Relaxed point defects in Ba2BiO4 (I4/mmm)

Each is one defect in a periodic cell, named by the atoms that it adds and removes. Nearby atoms may have rearranged, and its site needn't be the most stable one. Unless it was free, the lattice is the bulk crystal's, which may come from another functional.

One O vacancy (Ba14Bi7O27), relaxed in r2SCAN:
48
Lattice="2.1801 6.5402 -6.7584 4.3601 13.0803 0 10.9003 2.1801 -6.7584" pbc="T T T"
Ba 15.165 15.19 -11.551
Ba 15.356 19.691 -11.551
Ba 10.742 10.882 -11.471
O 13.103 13.147 -11.24
O 12.941 17.257 -11.249
O 10.9 19.62 -9.071
O 10.923 6.606 -9.035
O 10.761 10.717 -9.026
O 10.932 15.249 -8.928
Ba 12.922 17.422 -8.804
Ba 8.803 8.632 -8.742
Ba 12.985 8.65 -8.724
Ba 8.72 13.08 -8.706
Ba 13.176 13.151 -8.724
Bi 10.892 2.362 -6.758
Bi 10.908 6.358 -6.758
Bi 6.54 6.54 -6.758
O 8.752 6.46 -6.758
O 4.329 6.62 -6.758
O 10.9 8.495 -6.758
O 6.623 8.784 -6.758
O 4.462 10.857 -6.758
Bi 6.561 10.913 -6.758
O 8.67 10.896 -6.758
Bi 10.892 10.852 -6.758
O 13.08 10.9 -6.758
O 6.569 13.064 -6.758
O 10.871 13.097 -6.758
Bi 10.88 15.247 -6.758
Bi 6.548 15.308 -6.758
O 8.77 15.265 -6.758
O 12.978 15.304 -6.758
O 10.818 17.377 -6.758
O 6.541 17.666 -6.758
Ba 4.277 4.448 -4.774
Ba 8.803 8.632 -4.774
Ba 8.72 13.08 -4.811
Ba 4.519 8.738 -4.713
O 6.572 2.168 -4.589
O 6.508 10.912 -4.589
O 2.158 6.474 -4.482
O 6.679 15.444 -4.49
O 6.54 6.54 -4.445
O 4.499 8.904 -2.268
O 4.338 13.014 -2.276
O 4.328 4.372 -2.17
Ba 2.339 2.198 -2.046
Ba 6.457 10.988 -1.984
